Relaxed structures from a DFT study of interstitial H near the interface of HfO2/SiO2 on Si(110)

They can include metastable forms and reference structures, such as a clean host or a free molecule. Learned potentials proposed many of the starting structures, and made any amorphous part.

A periodic cell (H5Hf34O130Si122, charge -1), relaxed in r2SCAN:
291
Lattice="10.8885 0 0 0 11.549 0 -0.6497 0.8591 35.8661" pbc="T T T"
Si 2.403 5.849 0.14
Si 8.03 6.023 0.216
Si 6.714 7.991 0.242
Si 2.565 9.862 0.23
Si 6.786 3.969 0.308
Si 1.186 7.914 0.275
Si 7.922 10.046 0.309
Si 1.255 0.224 0.547
Si 6.514 0.386 0.497
Si 2.602 2.138 0.45
Si 8.128 2.05 0.475
Si 1.114 3.937 0.522
Si 3.935 5.966 2.056
Si 5.378 4.078 2.245
Si 9.347 5.986 2.227
Si 5.313 7.915 2.168
Si 3.896 9.807 2.213
Si 9.341 9.858 2.248
Si 10.737 7.92 2.25
Si 5.198 0.211 2.38
Si 10.782 0.173 2.437
Si 9.447 2.1 2.392
Si 3.952 2.189 2.356
Si 10.703 4.059 2.428
Si 2.603 5.992 4.095
Si 6.627 7.897 4.145
Si 6.649 0.191 4.228
Si 7.997 2.124 4.237
Si 2.558 2.166 4.249
Si 6.673 4.079 4.207
Si 8.023 6.002 4.177
Si 1.198 7.897 4.185
Si 2.578 9.801 4.188
Si 8.006 9.813 4.194
Si 1.257 0.194 4.295
Si 1.215 4.095 4.29
Si 5.289 0.206 6.139
Si 3.942 2.145 6.144
Si 5.298 4.071 6.121
Si 3.921 5.986 6.082
Si 9.367 5.996 6.119
Si 5.291 7.898 6.085
Si 10.752 7.901 6.134
Si 3.942 9.819 6.12
Si 9.367 9.818 6.133
Si 10.732 0.202 6.152
Si 9.374 2.137 6.165
Si 10.733 4.076 6.207
Si 1.232 0.202 8.028
Si 7.998 5.994 8.031
Si 6.616 7.898 8.022
Si 6.637 0.212 8.063
Si 2.582 2.14 8.067
Si 8.008 2.14 8.097
Si 1.215 4.059 8.133
Si 6.644 4.062 8.055
Si 2.587 5.973 8.06
Si 1.234 7.911 8.055
Si 2.592 9.831 8.064
Si 7.984 9.818 8.058
Si 9.418 6.006 9.904
Si 5.254 7.896 9.949
Si 10.703 11.738 9.87
Si 3.897 2.148 10.022
Si 9.407 2.133 10.014
Si 5.316 4.039 10.005
Si 3.92 5.942 10.031
Si -0.132 7.928 9.967
Si 3.914 9.837 10.037
Si 9.353 9.826 9.978
Si 5.276 11.763 9.984
Si -0.156 4.082 10.069
Si 6.856 4.031 11.816
Si 8.095 6.007 11.802
Si 6.705 7.886 11.78
Si 1.121 11.744 11.76
Si 2.368 2.181 11.851
Si 1.246 7.88 11.88
Si 6.67 11.78 11.869
Si 8.115 2.067 11.988
Si 2.55 5.953 11.992
Si 8.038 9.832 11.95
Si 2.525 9.857 11.981
Si 1.028 4.083 12.133
Si 5.37 4.106 13.542
Si 5.149 0.449 13.623
Si 3.826 2.353 13.605
Si 5.389 8.016 13.682
Si -0.127 11.728 13.718
Si 4.071 6.017 13.812
Si 9.285 6.013 13.812
Si -0.066 7.798 13.796
Si 4.101 9.93 13.766
Si 9.496 9.702 13.859
Si 9.219 1.909 14.13
Si 10.439 4.003 14.166
O 1.244 11.875 14.679
H 5.858 0.725 14.874
H 8.285 6.234 14.895
O 6.38 8.348 14.946
O 3.273 2.795 15.129
O 5.623 3.957 15.211
O 0.856 7.82 15.19
O 3.501 5.485 15.299
O 8.766 9.346 15.301
O 8.23 1.494 15.407
O 3.874 9.701 15.392
O 0.246 4.239 15.668
Si 4.096 4.038 15.864
Si 7.279 9.239 15.949
O 6.848 10.802 16.108
Si 1.261 11.552 16.256
O 0.436 10.166 16.389
Si 7.611 0.597 16.645
Si 0.926 8.634 16.582
Si 3.454 9.919 16.921
O 2.711 11.363 16.931
O 0.516 1.169 17.021
Si -0.146 4.508 17.209
O 2.418 8.692 17.209
O 4.035 3.924 17.447
O 9.384 5.389 17.352
O 7.176 8.495 17.356
O 6.523 1.421 17.541
O 8.795 11.668 17.641
O -0.061 8.027 17.676
O 10.403 3.17 18.042
O 1.044 5.267 18
O 4.536 9.936 18.12
Si 0.477 1.941 18.422
O 7.034 5.907 18.631
Si 8.622 5.769 18.71
O 1.932 2.337 19.025
Si 6.5 1.817 19.13
O 8.975 7.344 19.16
Hf 6.84 7.953 19.205
Si 10.474 8.011 19.236
O 7.292 3.188 19.341
Hf 3.654 3.722 19.381
Hf 9.111 11.146 19.511
Si 1.241 5.548 19.611
O -0.108 1.02 19.652
O 4.767 7.921 19.684
Si 4.232 9.501 19.683
O 4.994 2.068 19.765
O 2.824 5.578 19.841
O 7.715 9.644 19.867
O 7.258 0.632 19.988
O 0.584 6.995 19.987
O 10.382 9.455 19.96
O 8.981 5.004 20.092
O 2.739 9.834 20.142
O 0.558 4.374 20.479
O 5.016 4.808 20.518
Hf 6.987 4.565 20.742
O 5.249 10.138 20.761
O 6.711 6.736 21.012
Hf 1.604 1.487 21.11
O 2.992 2.981 21.167
Hf 4.49 6.664 21.466
O 9.04 11.3 21.539
Hf 6.915 10.794 21.646
O 3.173 12.053 21.802
Hf 10.091 4.696 21.939
O 3.078 7.984 22.018
O 0.721 11.212 22.007
Hf 4.573 2.135 22.053
O 6.383 3.077 22.061
O 9.563 7.43 22.089
Hf 10.002 9.431 22.219
Hf 2.498 10.018 22.167
O 8.066 5.04 22.552
O 7.816 9.203 22.551
O 5.646 12.028 22.639
O 9.467 2.9 22.688
O 3.393 5.598 22.828
Hf 7.736 7.146 22.818
O 1.026 2.155 22.877
O 0.54 5.549 22.995
O 0.945 8.802 22.954
O 5.61 7.432 23.105
Hf 10.146 0.891 23.265
Hf 1.77 7.003 23.479
O 3.728 2.905 23.77
Hf 7.584 2.937 23.75
O 3.803 10.043 23.762
O 8.228 1 23.862
O 9.774 10.466 23.89
O 5.946 4.722 24.435
Hf 3.977 4.863 24.586
O 6.342 10.134 24.553
Hf 5.027 11.683 24.62
Hf 4.894 8.519 24.661
O 6.031 1.922 24.767
Hf 1.905 2.281 24.819
O 8.315 6.842 24.77
O 3.312 7.179 24.839
O 0.158 1.125 25.051
O 3.175 0.742 25.303
O 2.056 4.271 25.321
O 0.637 6.807 25.359
Hf 8.316 10.487 25.407
O 7.949 3.556 25.634
Hf 7.117 5.492 26.002
O 5.803 7.086 26.006
O 9.907 9.308 26.113
Hf 9.789 7.402 26.157
O 8.754 12.012 26.496
O 4.57 9.318 26.602
Hf 6.442 2.351 26.738
O 3.831 5.478 26.671
O 5.467 11.815 26.655
O 1.605 1.994 26.91
Hf 1.696 5.744 26.873
O 7.404 9.524 26.911
Hf -0.208 12.039 27.133
O 4.383 2.537 27.198
O 6.182 4.314 27.349
O 8.557 6.138 27.327
Hf 3.241 0.713 27.436
Hf 4.391 7.439 27.485
O 1.661 10.824 27.457
O 0.13 4.616 27.568
O 2.396 7.611 27.645
O -0.105 7.296 27.981
Hf 5.975 10.218 27.964
O -0.506 1.844 28.448
Hf 4.385 4.199 28.39
Hf 0.862 9.119 28.381
O 2.443 4.546 28.489
O 6.753 1.84 28.587
O 10.245 10.557 28.56
Hf 1.053 3.008 28.695
Hf 9.74 5.56 28.945
O 5.413 8.545 28.935
O 4.875 6.095 29.016
O 4.339 11.402 28.988
O 2.613 1.753 29.262
O 7.793 11.183 29.265
O 8.274 4.426 29.673
Si 7.249 1.068 29.9
O 0.22 4.287 30.135
O 9.393 8.949 30.052
O 1.677 8.983 30.123
Si 9.274 10.597 30.068
O 4.648 3.272 30.285
Hf 4.1 1.09 30.562
O 8.376 1.978 30.614
Hf 5.397 7.216 30.608
O 9.722 6.563 30.662
O -0.362 11.491 30.767
O 6.016 0.842 30.913
Si 8.202 3.547 31.021
O 7.269 7.57 30.996
Si 8.856 7.838 31.102
O 3.979 8.341 31.335
H 8.476 10.675 31.35
Si 2.388 8.452 31.482
O 0.521 2.262 31.652
Si 0.074 3.826 31.692
Si 5.229 3.991 31.665
O 4.961 5.559 31.688
O 6.811 3.725 31.823
O 1.784 6.996 31.882
Si -0.169 0.835 32.075
O 9.397 3.931 32.075
O 3.301 11.719 32.107
O 9.123 8.347 32.628
O 1.083 4.62 32.68
O 2.054 9.429 32.725
O 4.427 3.099 32.792
O 9.351 1.098 32.908
Si 2.301 10.972 33.13
O 0.866 11.7 33.111
Si 1.284 6.162 33.156
O -0.167 6.604 33.694
Si 9.605 7.711 34.006
Si 4.363 3.063 34.412
O 2.287 6.381 34.445
Si 9.001 1.148 34.462
O 2.788 10.939 34.699
O 8.392 6.968 34.788
O 8.162 2.484 34.883
O 2.823 3.076 34.91
O 5.125 4.412 34.927
H 5.151 8.827 34.926
O 8.213 11.331 34.883
O 5.042 1.697 34.985
O -0.619 8.853 34.953
O -0.493 1.276 35.236
H -0.496 4.608 35.266

A periodic cell (H5Hf34O130Si122, charge -1), relaxed in r2SCAN:
291
Lattice="10.8885 0 0 0 11.549 0 -0.6497 0.8591 35.8661" pbc="T T T"
Si 2.333 5.881 0.159
Si 7.973 6.024 0.23
Si 2.483 9.913 0.191
Si 6.709 3.984 0.334
Si 1.122 7.95 0.281
Si 6.635 7.979 0.272
Si 2.522 2.159 0.445
Si 7.812 10.036 0.412
Si 1.153 0.256 0.525
Si 6.42 0.395 0.543
Si 8.028 2.061 0.534
Si 1.042 3.966 0.522
Si 3.857 5.975 2.079
Si 9.287 5.994 2.24
Si 5.231 7.919 2.187
Si 3.814 9.817 2.192
Si 5.299 4.088 2.264
Si 10.677 7.931 2.265
Si 9.266 9.855 2.306
Si 5.103 0.221 2.412
Si 10.7 0.182 2.432
Si 9.377 2.113 2.421
Si 3.866 2.201 2.362
Si 10.64 4.067 2.437
Si 2.536 5.993 4.115
Si 6.581 0.194 4.244
Si 6.607 4.083 4.218
Si 7.96 6.006 4.187
Si 1.135 7.899 4.198
Si 6.559 7.898 4.159
Si 2.513 9.802 4.181
Si 7.935 9.813 4.237
Si 1.192 0.194 4.284
Si 7.929 2.127 4.26
Si 2.488 2.17 4.261
Si 1.149 4.098 4.302
Si 5.24 4.067 6.131
Si 3.864 5.981 6.095
Si 9.309 5.992 6.126
Si 5.231 7.892 6.098
Si 10.694 7.896 6.145
Si 3.885 9.815 6.115
Si 5.23 0.202 6.155
Si 10.677 0.196 6.152
Si 3.885 2.14 6.151
Si 9.318 2.131 6.176
Si 10.673 4.071 6.218
Si 9.311 9.814 6.159
Si 7.948 5.982 8.039
Si 6.567 7.888 8.029
Si 1.185 11.74 8.024
Si 6.587 0.202 8.076
Si 2.534 2.129 8.075
Si 7.959 2.127 8.107
Si 1.167 4.047 8.138
Si 6.596 4.049 8.058
Si 2.538 5.961 8.072
Si 1.186 7.901 8.058
Si 2.545 9.82 8.062
Si 7.933 9.808 8.079
Si 9.377 5.987 9.905
Si 10.663 11.721 9.87
Si 3.857 2.131 10.027
Si 9.367 2.114 10.015
Si 5.278 4.019 10.008
Si 3.883 5.923 10.036
Si -0.176 7.911 9.968
Si 5.215 7.878 9.957
Si 3.877 9.819 10.031
Si 9.313 9.811 9.99
Si 5.235 11.747 10
Si 10.692 4.063 10.073
Si 6.829 4.005 11.81
Si 8.062 5.982 11.806
Si 6.677 7.863 11.781
Si 1.095 11.718 11.751
Si 2.338 2.157 11.86
Si 1.213 7.855 11.87
Si 6.634 11.758 11.886
Si 8.089 2.04 11.992
Si 2.517 5.93 11.994
Si 2.493 9.829 11.971
Si 8.002 9.813 11.96
Si 0.999 4.06 12.131
Si 5.341 4.08 13.529
Si 5.115 0.414 13.645
Si 3.801 2.324 13.614
Si 5.367 7.986 13.682
Si -0.129 11.681 13.717
Si 4.044 5.992 13.809
Si 9.257 5.979 13.813
Si -0.098 7.765 13.78
Si 4.068 9.892 13.755
Si 9.469 9.668 13.857
Si 9.226 1.873 14.117
Si 10.427 3.977 14.163
O 1.256 11.799 14.667
H 5.811 0.666 14.91
H 8.264 6.201 14.902
O 6.351 8.314 14.953
O 3.261 2.773 15.142
O 5.613 3.938 15.195
O 0.83 7.792 15.17
O 3.487 5.462 15.301
O 8.754 9.289 15.302
O 8.235 1.436 15.382
O 3.824 9.632 15.375
O 0.254 4.215 15.655
Si 4.093 4.019 15.86
Si 7.27 9.183 15.958
O 6.854 10.749 16.123
Si 1.277 11.501 16.249
O 0.426 10.132 16.404
Si 7.639 0.542 16.627
Si 0.9 8.591 16.569
Si 3.438 9.831 16.915
O 2.716 11.288 16.946
O 0.559 1.155 16.985
Si -0.116 4.48 17.202
O 2.389 8.618 17.202
O 4.064 3.911 17.444
O 9.412 5.356 17.357
O 7.178 8.424 17.359
O 6.565 1.392 17.512
O 8.835 11.623 17.614
O -0.093 7.981 17.654
O 10.442 3.139 18.035
O 1.083 5.235 17.984
O 4.539 9.8 18.095
Si 0.525 1.912 18.393
Si 8.658 5.724 18.721
O 7.067 5.854 18.653
O 1.979 2.311 18.996
Si 6.567 1.783 19.096
O 8.998 7.298 19.181
Hf 6.868 7.893 19.216
Si 10.496 7.971 19.226
O 7.345 3.157 19.319
Hf 3.69 3.712 19.375
Hf 9.174 11.103 19.483
O -0.044 0.967 19.614
Si 1.284 5.521 19.595
O 5.056 2.03 19.726
O 4.812 7.799 19.709
Si 4.263 9.366 19.664
O 2.865 5.533 19.843
O 7.771 9.603 19.828
O 7.315 0.59 19.947
O 0.628 6.969 19.959
O 10.425 9.412 19.953
O 9.032 4.964 20.098
O 2.772 9.687 20.134
O 0.601 4.359 20.475
O 5.057 4.732 20.577
O 5.302 10.043 20.699
Hf 7.052 4.513 20.75
O 6.76 6.669 21.048
Hf 1.674 1.414 21.055
O 3.041 2.922 21.141
O 9.092 11.265 21.513
Hf 4.583 6.574 21.585
Hf 6.975 10.706 21.573
O 3.252 11.966 21.671
Hf 4.676 2.041 21.911
Hf 10.181 4.744 21.953
O 0.788 11.13 21.971
O 6.48 3.012 22.053
O 9.635 7.357 22.1
O 3.156 7.885 22.053
Hf 2.564 9.947 22.142
Hf 10.084 9.383 22.233
O 7.875 9.15 22.519
O 8.132 4.997 22.565
O 5.743 11.976 22.559
O 9.579 2.908 22.671
O 1.1 2.063 22.831
Hf 7.802 7.106 22.837
O 0.675 5.527 23.009
O 1.026 8.739 22.966
O 3.596 5.55 23.09
O 5.7 7.438 23.145
Hf 10.207 0.848 23.209
Hf 1.922 6.967 23.564
O 3.838 2.664 23.699
Hf 7.719 2.964 23.729
O 3.936 10.063 23.664
O 8.363 1.014 23.909
O 9.806 10.448 23.864
O 6.107 4.669 24.456
Hf 5.069 11.735 24.536
O 6.411 10.22 24.611
O 6.213 1.869 24.712
Hf 4.163 4.444 24.714
Hf 4.964 8.559 24.663
Hf 1.915 2.195 24.766
O 8.403 6.8 24.773
O 0.201 1.079 25.02
O 3.308 7.507 24.961
O 3.151 0.637 25.192
O 2.093 4.187 25.281
O 0.701 6.784 25.394
Hf 8.358 10.627 25.459
O 8.064 3.554 25.645
Hf 7.217 5.505 26.041
O 5.924 7.122 26.019
O 9.82 9.311 26.059
Hf 9.85 7.411 26.154
O 4.495 2.867 26.549
Hf 6.536 2.408 26.648
O 3.902 5.467 26.571
O 4.587 9.331 26.632
O 5.353 11.892 26.634
O 8.88 12.141 26.575
Hf 1.773 5.646 26.805
O 1.641 1.971 26.869
O 7.408 9.853 27.056
Hf -0.061 12.111 27.134
Hf 3.326 0.701 27.277
O 8.665 6.15 27.331
O 6.322 4.336 27.407
Hf 4.454 7.367 27.433
O 1.74 10.856 27.42
O 0.223 4.659 27.65
O 2.444 7.576 27.653
O -0.121 7.446 28.015
Hf 5.797 10.236 27.987
Hf 4.439 4.067 28.315
Hf 1.106 9.053 28.294
O 2.54 4.656 28.485
O 10.323 10.477 28.502
O -0.202 1.758 28.63
O 6.531 1.872 28.566
O 3.274 2.156 28.71
Hf 1.287 3.054 28.838
O 5.433 8.486 28.913
Hf 9.828 5.657 29.001
O 4.877 6.019 28.965
O 4.203 11.387 28.998
O 7.855 11.433 29.47
O 8.256 4.682 29.732
Si 9.293 10.68 29.752
Si 7.124 1.28 29.948
O 1.638 8.996 30.129
O 0.199 4.287 30.198
O 8.819 9.239 30.229
O 4.724 3.383 30.309
Hf 3.975 1.263 30.496
O 8.207 2.253 30.633
H 2.109 2.423 30.569
O 9.759 6.864 30.585
Hf 5.322 7.155 30.583
O 5.889 0.96 30.931
O 10.141 11.486 30.856
Si 8.114 3.818 31.082
O 7.179 7.392 31.112
Si 8.697 7.925 31.15
O 3.956 8.372 31.266
Si 2.377 8.464 31.485
Si 5.146 4.102 31.72
Si -0.011 3.861 31.766
O 4.72 5.633 31.75
O 0.19 2.272 31.901
O 6.749 4.023 31.916
O 1.776 7.012 31.892
O 3.123 11.817 32.019
O 9.324 4.164 32.122
Si -0.432 0.814 32.157
O 1.036 4.643 32.729
O 8.999 8.415 32.676
O 2.063 9.452 32.716
O 4.399 3.123 32.812
O 9.058 0.978 32.956
O 0.661 11.581 33.045
Si 2.18 11.028 33.061
Si 1.243 6.194 33.165
O -0.218 6.673 33.653
Si 9.534 7.74 34.019
Si 4.301 3.071 34.428
Si 8.863 1.13 34.532
O 2.224 6.422 34.469
O 2.657 11.049 34.643
O 8.347 6.963 34.812
O 8.051 2.478 34.943
O 2.756 3.081 34.916
H 5.08 8.84 34.949
O 4.976 1.707 35.015
O 5.05 4.424 34.956
O 10.192 8.877 34.975
O 8.14 11.309 35.018
O -0.564 1.305 35.175
H -0.573 4.656 35.266

A periodic cell (H5Hf34O130Si122, charge +1), relaxed in r2SCAN:
291
Lattice="10.8885 0 0 0 11.549 0 -0.6497 0.8591 35.8661" pbc="T T T"
Si 2.396 5.854 0.157
Si 8.003 5.994 0.248
Si 6.75 3.947 0.303
Si 1.18 7.91 0.318
Si 6.672 7.952 0.25
Si 2.55 9.859 0.276
Si 7.866 10.005 0.326
Si 2.56 2.127 0.431
Si 1.207 0.213 0.525
Si 6.476 0.362 0.492
Si 8.088 2.028 0.466
Si 1.093 3.942 0.504
Si 3.915 5.95 2.068
Si 5.347 4.055 2.24
Si 9.321 5.971 2.245
Si 5.285 7.895 2.18
Si 3.882 9.797 2.239
Si 9.306 9.842 2.247
Si 3.911 2.172 2.341
Si 10.707 7.909 2.269
Si 5.172 0.205 2.382
Si 10.743 0.162 2.418
Si 9.416 2.093 2.377
Si 10.681 4.048 2.415
Si 2.575 5.977 4.099
Si 6.629 0.184 4.227
Si 7.976 2.115 4.233
Si 2.529 2.153 4.243
Si 6.647 4.064 4.203
Si 7.997 5.987 4.189
Si 1.175 7.885 4.196
Si 6.606 7.885 4.152
Si 2.549 9.791 4.198
Si 7.979 9.802 4.197
Si 1.228 0.183 4.277
Si 1.189 4.081 4.284
Si 5.268 0.198 6.137
Si 10.71 0.191 6.142
Si 3.92 2.134 6.138
Si 5.274 4.059 6.117
Si 3.901 5.974 6.081
Si 9.347 5.984 6.125
Si 5.267 7.887 6.088
Si 10.729 7.89 6.141
Si 3.923 9.811 6.123
Si 9.348 9.808 6.13
Si 9.356 2.127 6.16
Si 10.712 4.064 6.205
Si 1.216 0.194 8.017
Si 6.627 4.052 8.048
Si 7.979 5.984 8.034
Si 6.599 7.889 8.022
Si 6.621 0.205 8.058
Si 2.564 2.131 8.062
Si 7.99 2.131 8.092
Si 1.199 4.05 8.129
Si 2.57 5.963 8.059
Si 1.218 7.902 8.056
Si 2.574 9.822 8.063
Si 7.965 9.809 8.054
Si 9.403 5.999 9.904
Si 5.24 7.888 9.95
Si 10.687 11.732 9.859
Si 3.885 2.141 10.015
Si 9.395 2.127 10.005
Si 5.302 4.03 9.998
Si 3.908 5.934 10.026
Si -0.147 7.92 9.967
Si 3.904 9.83 10.031
Si 9.341 9.819 9.969
Si 5.262 11.757 9.979
Si -0.171 4.075 10.064
Si 1.114 11.739 11.745
Si 2.36 2.175 11.847
Si 6.846 4.025 11.806
Si 8.083 6 11.803
Si 6.695 7.88 11.781
Si 1.236 7.874 11.878
Si 8.025 9.827 11.938
Si 6.664 11.777 11.859
Si 8.107 2.064 11.981
Si 2.538 5.946 11.985
Si 2.513 9.851 11.97
Si 1.021 4.076 12.125
Si 5.362 4.102 13.532
Si 5.146 0.444 13.614
Si 3.82 2.345 13.602
Si 5.374 8.01 13.68
Si 4.091 9.93 13.747
Si -0.132 11.719 13.7
Si 4.06 6.011 13.803
Si 9.277 6.005 13.813
Si -0.078 7.792 13.792
Si 9.487 9.697 13.837
Si 9.226 1.906 14.116
Si 10.445 4.003 14.161
O 1.237 11.858 14.672
H 5.857 0.712 14.867
H 8.282 6.223 14.903
O 6.35 8.337 14.965
O 3.271 2.784 15.135
O 5.622 3.955 15.206
O 0.832 7.818 15.2
O 3.492 5.481 15.297
O 8.752 9.351 15.286
O 8.244 1.48 15.405
O 3.847 9.719 15.378
O 0.265 4.245 15.668
Si 4.095 4.036 15.843
Si 7.271 9.236 15.93
O 6.835 10.793 16.124
Si 1.246 11.549 16.246
O 0.417 10.169 16.41
Si 7.61 0.59 16.625
Si 0.916 8.637 16.581
Si 3.437 9.927 16.903
O 2.688 11.368 16.945
O 0.495 1.173 17.007
Si -0.112 4.523 17.203
O 2.41 8.696 17.209
O 4.041 3.932 17.439
O 9.427 5.417 17.367
O 7.196 8.496 17.354
O 6.53 1.427 17.528
O 8.781 11.658 17.649
O -0.056 8.033 17.698
O 1.084 5.266 18.017
O 10.422 3.195 18.054
O 4.527 9.94 18.107
Si 0.474 1.945 18.399
Si 8.656 5.772 18.72
O 7.063 5.888 18.657
O 1.936 2.325 19.014
Si 6.516 1.815 19.106
O 8.983 7.347 19.189
Hf 6.857 7.948 19.175
Hf 3.645 3.733 19.345
Si 10.483 8.023 19.252
O 7.314 3.176 19.35
Hf 9.124 11.154 19.5
O -0.109 1.029 19.646
Si 1.263 5.572 19.62
O 4.774 7.921 19.669
Si 4.219 9.497 19.654
O 5.005 2.071 19.753
O 2.852 5.611 19.865
O 7.708 9.636 19.895
O 7.258 0.627 19.978
O 0.591 7.007 20.012
O 10.377 9.464 19.987
O 9.011 4.999 20.103
O 2.719 9.806 20.127
O 0.599 4.392 20.501
O 5.026 4.781 20.508
Hf 7.005 4.564 20.728
O 5.208 10.143 20.759
O 6.694 6.73 21.023
Hf 1.613 1.486 21.066
O 2.997 2.974 21.145
Hf 4.482 6.644 21.395
Hf 6.906 10.771 21.596
O 9.032 11.312 21.55
O 3.178 12.045 21.787
Hf 10.104 4.667 21.933
Hf 4.598 2.113 21.958
O 3.09 7.979 22.031
O 0.722 11.222 22.003
O 6.396 3.069 22.068
O 9.539 7.474 22.098
Hf 2.485 10.013 22.132
Hf 9.986 9.454 22.245
O 8.082 5.036 22.539
O 7.779 9.233 22.621
O 5.664 12.023 22.64
O 9.44 2.877 22.688
O 1.012 2.193 22.822
O 3.395 5.589 22.799
Hf 7.729 7.14 22.809
O 0.503 5.576 23.021
O 0.944 8.8 22.952
O 5.598 7.41 23.111
Hf 10.138 0.893 23.227
Hf 1.786 7 23.452
O 3.764 2.904 23.723
Hf 7.583 2.921 23.75
O 3.787 10.042 23.759
O 8.238 0.986 23.924
O 9.794 10.511 23.919
O 5.989 4.7 24.451
Hf 4.022 4.843 24.519
Hf 4.87 8.508 24.607
Hf 4.956 11.7 24.573
Hf 1.909 2.324 24.718
O 6.278 10.151 24.681
O 6.053 1.89 24.817
O 8.347 6.731 24.752
O 3.329 7.137 24.855
O 0.196 1.178 25.01
O 3.115 0.798 25.264
O 2.088 4.301 25.273
O 0.703 6.855 25.386
Hf 8.265 10.598 25.419
O 7.967 3.533 25.654
Hf 7.161 5.46 26.005
O 5.889 7.113 26.003
O 9.651 9.233 26.022
Hf 9.792 7.357 26.11
O 8.899 12.084 26.501
O 4.489 9.242 26.604
O 5.222 11.834 26.644
Hf 6.465 2.364 26.746
O 3.91 5.432 26.653
Hf 1.769 5.698 26.792
O 1.593 2.087 26.887
Hf -0.087 12.11 27.035
O 4.409 2.588 27.203
O 7.382 9.983 27.164
O 8.586 6.166 27.331
Hf 3.256 0.841 27.413
O 6.249 4.29 27.412
O 1.734 10.858 27.379
Hf 4.494 7.35 27.459
O 0.148 4.704 27.56
O 2.469 7.563 27.665
Hf 5.674 10.237 27.914
O -0.129 7.464 27.995
Hf 1.153 9.043 28.233
Hf 4.407 4.211 28.416
O 6.839 1.631 28.524
O -0.388 1.73 28.547
O 2.465 4.593 28.485
O -0.5 10.46 28.463
Hf 1.043 3.08 28.686
O 5.375 8.518 28.945
Hf 9.774 5.714 28.968
O 4.936 6.077 29.034
O 4.293 11.479 29.039
O 2.625 1.869 29.291
O 8.229 4.723 29.748
Si 9.455 10.578 29.751
O 8.144 11.433 29.814
Si 7.316 1.258 30.004
O 0.164 4.345 30.123
O 1.598 9.119 30.128
O 4.708 3.331 30.302
O 9.098 9.149 30.271
Hf 4.118 1.194 30.609
Hf 5.333 7.237 30.642
O 8.325 2.31 30.66
O 9.762 6.77 30.652
O 6.042 0.97 30.94
H 0.487 10.698 30.929
O -0.302 11.289 30.931
Si 8.144 3.859 31.101
O 7.204 7.494 31.102
Si 8.759 7.884 31.216
O 3.928 8.441 31.292
Si 2.347 8.525 31.479
O 0.362 2.321 31.636
Si 0.025 3.936 31.698
Si 5.158 4.091 31.718
O 4.74 5.627 31.71
O 6.76 4.01 31.911
O 1.749 7.077 31.867
O 9.378 4.155 32.137
O 3.333 11.773 32.132
Si -0.184 0.927 32.216
O 1.112 4.673 32.63
O 9.035 8.399 32.722
O 1.974 9.546 32.671
O 4.398 3.09 32.774
O 9.258 0.989 32.879
O 0.934 11.819 33.12
Si 1.273 6.218 33.151
Si 2.356 11.033 33.181
O -0.203 6.629 33.63
Si 9.583 7.711 34.066
Si 4.328 3.044 34.415
O 2.265 6.44 34.43
Si 8.925 1.087 34.48
O 2.799 10.934 34.732
O 8.398 6.933 34.836
O 8.125 2.445 34.858
O 2.779 3.047 34.877
O 5.09 4.399 34.903
H 5.118 8.786 34.925
O 8.144 11.274 34.866
O 5.013 1.675 34.962
O -0.608 8.856 34.97
O -0.521 1.201 35.161
H -0.505 4.632 35.231
